Computed properties of Ta2Mo9 (C2/m)

The starting structure is a guess, made by putting other elements into another crystal's structure, and relaxing or resizing it with learned potentials.

How was it computed?
Structure relaxed by r2SCAN in the program VASP. Also run on that structure: vdW-DF3-opt2 (Quantum ESPRESSO). Relaxed separately: PBEsol (VASP) and the machine-learned potential PET-OMat-S.

Computing times, on virtual CPUs of a shared AMD EPYC server
Method | k-points | One run
r2SCAN (VASP) | 9×5×9 | not given
PBEsol (VASP) | 9×5×9 | not given
vdW-DF3-opt2 (Quantum ESPRESSO) | 9×5×9 | 5.4 min on 16 CPUs
PET-OMat-S | n/a | under 1 s on 1 CPU
One run is the wall time to compute the 11-atom cell from scratch, at fixed geometry with those k-points, plus any analysis of its bands, orbitals and charges, which differs between methods.

vdW-DF3-opt2 is a nonlocal van der Waals functional of the third generation, whose exchange and kernel were fitted together to molecular dimers. The density of states is a broadened average over interpolated bands, and can be 20% or more from the value at the Fermi level itself. The k-mesh alone can make changes of about 3% in the density of states, so its trend here is hardly resolved.

Where are the atoms?
data_Ta2Mo9
_symmetry_space_group_name_H-M 'C2/m'
_symmetry_Int_Tables_number 12
_cell_length_a 16.219
_cell_length_b 3.176
_cell_length_c 7.11
_cell_angle_alpha 90
_cell_angle_beta 105.12
_cell_angle_gamma 90
loop_
_atom_site_label
_atom_site_fract_x
_atom_site_fract_y
_atom_site_fract_z
Mo1 0 0 0
Mo2 0.8185 0 0.0902
Mo3 0.2708 0 0.361
Mo4 0.6381 0 0.1794
Mo5 0.4535 0 0.2658
Ta1 0.0909 0 0.4552

What does the calculation predict?
Property | Method and value
Formation energy (eV/atom) | r2SCAN gives −0.104, PBEsol gives −0.099, PET-OMat-S gives −0.095
Volume per atom (Å³) | r2SCAN gives 16.07, PBEsol gives 15.72, PET-OMat-S gives 16.18
Bulk modulus (GPa) | PET-OMat-S gives 241
Density of states within 0.4 eV of E_F (states/eV per atom) | r2SCAN gives 0.48, PBEsol gives 0.52, vdW-DF3-opt2 gives 0.54

It has no band gap in r2SCAN, and the states at the Fermi level are mainly Mo d.

What is known of its stability?
At 0 K, PET-OMat-S finds no imaginary vibration in a supercell of 44 atoms.